Relaxed surfaces of WS2 (P63/mmc)

Miller indices refer to the conventional cell with roughly a = 3.2 Å, c = 13.0 Å. A slab's termination, or an adsorbate's site, needn't be the most stable one. Unless it was free, the lattice is the bulk crystal's, which may come from another functional.

A (0001) slab (4 S and 2 W atoms), relaxed in r2SCAN:
6
Lattice="3.1816 0 0 -1.5908 2.7554 0 0 0 24.3938" pbc="T T F"
S 0 1.837 7.37
W 1.591 0.918 8.929
S 0 1.837 10.489
S 1.591 0.918 13.905
W 0 1.837 15.464
S 1.591 0.918 17.024
